Relaxed surfaces of GdMnNi2Cu2 (Cmmm)

Miller indices refer to the conventional cell with roughly a = 5.0 Å, b = 8.7 Å, c = 4.1 Å. A slab's termination, or an adsorbate's site, needn't be the most stable one. Unless it was free, the lattice is the bulk crystal's, which may come from another functional.

A (110) slab (6 Cu, 3 Gd, 3 Mn and 6 Ni atoms, net moment 9.4 μB), relaxed in r2SCAN with the first 6 atoms held:
18
Lattice="3.9967 0 0 0 5.0209 0 0 0 27.0261" pbc="T T F"
Ni 0 2.502 12.058
Cu 1.998 1.238 12.784
Mn 1.998 3.748 12.784
Ni 0 4.995 13.51
Gd 0 2.476 14.968
Cu 1.998 4.986 14.968
Ni 0 4.938 8.023
Mn 1.998 1.356 8.194
Cu 1.998 3.848 8.57
Ni 0 2.541 9.083
Gd 0 0.039 10.614
Cu 1.998 2.473 10.587
Ni 0 4.984 16.453
Cu 1.998 3.716 17.142
Mn 1.998 1.193 17.18
Ni 0 2.436 17.885
Gd 0 4.93 19.194
Cu 1.998 2.488 19.286

A (010) slab (6 Cu, 3 Gd, 3 Mn and 6 Ni atoms, net moment 8.9 μB), relaxed in r2SCAN with the first 6 atoms held:
18
Lattice="3.9967 0 0 0 5.0553 0 0 0 26.9524" pbc="T T F"
Ni 0 2.528 12.028
Cu 1.998 1.264 12.755
Cu 1.998 3.791 12.755
Ni 0 0 13.482
Mn 1.998 0 14.924
Gd 0 2.528 14.924
Ni 0 0 8.067
Cu 1.998 1.233 8.441
Cu 1.998 3.823 8.441
Ni 0 2.528 8.969
Gd 0 0 10.615
Mn 1.998 2.528 10.557
Ni 0 0 16.377
Cu 1.998 1.271 17.105
Cu 1.998 3.784 17.105
Ni 0 2.528 17.898
Gd 0 0 19.096
Mn 1.998 2.528 19.34

A (001) slab (6 Cu, 3 Gd, 3 Mn and 6 Ni atoms, net moment 9.6 μB), relaxed in r2SCAN with the first 6 atoms held:
18
Lattice="5.0209 0 0 -2.476 4.368 0 0 0 25.3717" pbc="T T F"
Gd 0 0 11.687
Ni 2.519 1.458 11.687
Ni 0.026 2.91 11.687
Cu 2.51 0 13.685
Cu -1.238 2.184 13.685
Mn 1.272 2.184 13.685
Gd 0 0 7.653
Ni 2.43 1.51 7.757
Ni 0.115 2.858 7.757
Cu 2.51 0 9.672
Cu -1.238 2.184 9.672
Mn 1.272 2.184 9.717
Gd 0 0 15.687
Ni 2.466 1.488 15.69
Ni 0.079 2.88 15.69
Cu 2.51 0 17.583
Cu -1.238 2.184 17.583
Mn 1.272 2.184 17.758

A (100) slab (10 Cu, 5 Gd, 5 Mn and 10 Ni atoms, net moment 16.1 μB), relaxed in r2SCAN with the first 12 atoms held:
30
Lattice="3.9967 0 0 0 8.6766 0 0 0 26.7544" pbc="T T F"
Cu 1.998 2.169 11.481
Cu 1.998 6.507 11.481
Gd 0 0 12.745
Ni 0 2.896 12.745
Mn 1.998 4.338 12.745
Ni 0 5.781 12.745
Cu 1.998 2.169 14.009
Cu 1.998 6.507 14.009
Mn 1.998 0 15.273
Ni 0 1.442 15.273
Gd 0 4.338 15.273
Ni 0 7.234 15.273
Mn 1.998 4.338 7.469
Gd 0 0 7.863
Ni 0 3.008 7.985
Ni 0 5.669 7.985
Cu 1.998 2.142 8.906
Cu 1.998 6.535 8.906
Mn 1.998 0 10.221
Ni 0 1.423 10.165
Ni 0 7.254 10.165
Gd 0 4.338 10.254
Cu 1.998 2.198 16.515
Cu 1.998 6.479 16.515
Gd 0 0 17.739
Ni 0 2.884 17.76
Ni 0 5.793 17.76
Mn 1.998 4.338 17.966
Cu 1.998 1.985 18.915
Cu 1.998 6.692 18.915

A (131) slab (20 Cu, 10 Gd, 10 Mn and 20 Ni atoms, net moment 29.8 μB), relaxed in r2SCAN:
60
Lattice="6.4174 0 0 0.9959 12.8501 0 0 0 26.0091" pbc="T T F"
Cu 7.154 12.546 7.99
Mn 4.109 0.92 8.664
Mn 4.703 7.289 8.7
Ni 6.32 1.984 8.825
Cu 1.124 4.188 8.811
Cu 1.693 10.498 8.757
Gd 4.929 10.536 8.796
Gd 4.339 4.114 8.855
Ni 2.35 6.269 8.914
Ni 6.927 8.276 8.885
Ni 2.917 12.606 8.924
Cu 2.17 2.064 9.78
Cu 2.758 8.49 9.776
Ni 4.416 2.188 10.822
Ni 4.965 8.598 10.816
Ni 3.018 10.713 10.84
Cu 3.239 0.027 10.892
Mn 6.641 3.225 10.882
Ni 2.463 4.291 10.871
Cu 3.721 6.435 10.882
Gd 6.882 6.414 10.923
Mn 0.78 9.619 10.878
Gd 7.378 12.846 10.865
Cu 5.228 10.788 11.917
Cu 4.683 4.362 11.956
Ni 4.466 0.154 13.015
Gd 2.489 2.293 13.005
Cu 5.698 2.293 13.005
Ni 0.512 4.432 12.994
Mn 2.724 5.514 13.018
Ni 4.932 6.582 13.028
Gd 2.987 8.718 13.005
Cu 6.196 8.718 13.005
Ni 1.043 10.854 12.981
Mn 3.25 11.923 12.991
Cu 0.295 0.224 14.054
Cu 0.746 6.649 14.092
Ni 2.515 0.295 15.138
Mn 4.755 1.361 15.127
Cu 1.739 4.56 15.118
Gd 5.013 4.59 15.144
Mn 5.194 7.818 15.131
Cu 2.253 11.002 15.127
Gd 5.509 11.022 15.086
Ni 0.562 2.398 15.187
Ni 2.956 6.723 15.169
Ni 1.009 8.838 15.193
Cu 2.808 2.522 16.229
Cu 3.216 8.946 16.233
Ni 3.057 4.831 17.085
Ni 5.464 9.16 17.124
Ni 3.624 11.167 17.095
Cu 3.855 0.399 17.198
Gd 0.64 0.473 17.154
Ni 5.076 2.603 17.184
Gd 1.045 6.9 17.213
Mn 0.869 3.667 17.345
Cu 4.281 6.938 17.252
Mn 1.271 10.148 17.309
Cu 5.237 4.891 18.019

A (201) slab (20 Cu, 10 Gd, 10 Mn and 20 Ni atoms, net moment 30.4 μB), relaxed in r2SCAN:
60
Lattice="6.4174 0 0 -1.1038 12.7873 0 0 0 26.0613" pbc="T T F"
Mn -1.076 12.763 7.685
Cu 2.2 0.745 8.798
Gd 1.973 4.153 8.793
Cu 5.313 4.18 8.848
Cu 1.627 7.155 8.845
Gd 1.35 10.457 8.764
Cu 4.743 10.511 8.797
Ni 0.169 2.022 8.946
Ni 4.014 6.189 8.942
Ni -0.516 8.232 8.939
Ni 3.328 12.448 8.943
Mn 4.219 2.033 9.653
Mn 3.616 8.442 9.734
Ni 1.988 2.202 10.807
Ni 3.864 4.234 10.824
Ni 1.408 8.571 10.834
Ni 3.295 10.639 10.818
Cu 3.202 0.036 10.94
Gd -0.54 6.384 10.942
Cu 2.662 6.394 10.921
Cu 5.57 9.582 10.909
Gd -1.087 12.77 10.884
Cu 6.128 3.207 10.951
Mn 1.128 10.73 11.949
Mn 1.702 4.336 11.98
Ni 1.956 0.144 13.019
Cu 0.72 2.283 13.031
Gd 3.928 2.283 13.031
Ni 5.901 4.423 13.042
Cu 3.662 5.479 13.038
Ni 1.437 6.552 13.043
Cu 0.168 8.677 13.031
Gd 3.376 8.677 13.031
Ni 5.316 10.802 13.019
Cu 3.091 11.875 13.023
Mn 6.154 0.231 14.081
Mn 5.625 6.624 14.113
Cu 1.728 1.36 15.11
Cu 4.654 4.531 15.121
Gd 0.876 10.97 15.12
Cu 4.091 10.961 15.14
Ni 3.993 0.333 15.237
Gd 1.423 4.584 15.178
Ni 3.458 6.715 15.243
Cu 1.183 7.772 15.153
Ni 5.345 8.783 15.227
Ni 5.869 2.365 15.254
Mn 3.137 8.913 16.327
Mn 3.638 2.534 16.409
Ni 1.271 2.545 17.115
Ni 3.425 4.906 17.119
Ni 0.852 9.122 17.123
Ni 2.739 11.165 17.119
Cu 2.543 0.387 17.214
Cu 5.126 10.199 17.216
Gd 5.884 0.414 17.268
Cu 5.657 3.822 17.263
Cu 2.01 6.843 17.264
Gd 5.403 6.897 17.298
Mn 1.411 4.591 18.376

A (221) slab (24 Cu, 12 Gd, 12 Mn and 24 Ni atoms, net moment 35.9 μB), relaxed in r2SCAN:
72
Lattice="5.0209 0 0 -0.0689 18.218 0 0 0 26.879" pbc="T T F"
Gd 4.862 18.191 7.905
Mn 3.669 6.397 8.536
Mn 1.198 15.375 8.543
Cu 2.515 1.697 8.647
Ni 2.513 4.091 8.584
Ni -0.043 13.198 8.608
Cu 0.076 10.805 8.693
Cu 3.693 15.346 8.749
Cu 1.145 6.132 8.799
Ni 2.401 17.452 9
Ni 0.172 8.296 9.138
Gd 4.989 3.478 9.609
Gd 2.462 12.579 9.608
Ni 2.424 7.724 10.175
Ni -0.022 16.838 10.201
Mn 3.744 9.753 10.482
Mn 1.252 0.727 10.552
Cu 3.765 0.697 10.583
Cu 2.545 5.291 10.613
Cu 1.246 9.83 10.624
Cu 0.004 14.411 10.618
Ni 4.947 11.926 10.841
Ni 2.508 2.822 10.865
Gd -0.024 7 11.521
Gd 2.48 16.121 11.514
Ni 2.559 11.219 12.135
Ni 0.019 2.112 12.159
Mn 1.279 4.198 12.495
Cu 3.788 4.201 12.489
Cu 2.529 8.761 12.465
Cu 1.251 13.287 12.464
Mn 3.762 13.327 12.486
Cu -0.038 17.873 12.482
Ni 2.514 6.312 12.821
Ni 0 15.416 12.84
Gd 2.533 1.404 13.446
Gd 0.012 10.531 13.433
Ni 2.476 14.736 14.039
Ni 0.031 5.622 14.058
Cu 0.016 3.174 14.414
Mn 1.266 7.737 14.384
Cu 3.778 7.733 14.39
Cu 2.514 12.279 14.397
Mn 3.735 16.825 14.393
Cu 1.225 16.865 14.415
Ni 5.007 0.716 14.744
Ni 2.526 9.822 14.72
Gd 2.569 4.934 15.358
Gd -0.004 14.031 15.365
Ni 2.619 0.008 16.038
Ni 0.036 9.113 16.014
Cu 1.299 2.104 16.256
Cu 0 6.643 16.266
Mn 1.293 11.208 16.327
Cu 3.801 11.237 16.296
Cu 2.472 15.741 16.261
Mn 3.822 2.181 16.398
Ni 0.121 4.211 16.704
Ni 2.498 13.314 16.678
Gd 2.577 8.456 17.27
Gd 0.014 17.574 17.271
Ni 2.373 3.639 17.741
Ni 0.075 12.7 17.879
Cu 1.4 5.802 18.08
Cu 3.804 14.806 18.13
Cu 2.469 1.129 18.186
Cu 0.03 10.237 18.232
Mn 3.897 5.537 18.343
Ni 0.032 7.843 18.295
Mn 1.278 14.778 18.336
Ni 2.519 16.955 18.271
Gd 2.635 11.961 18.974
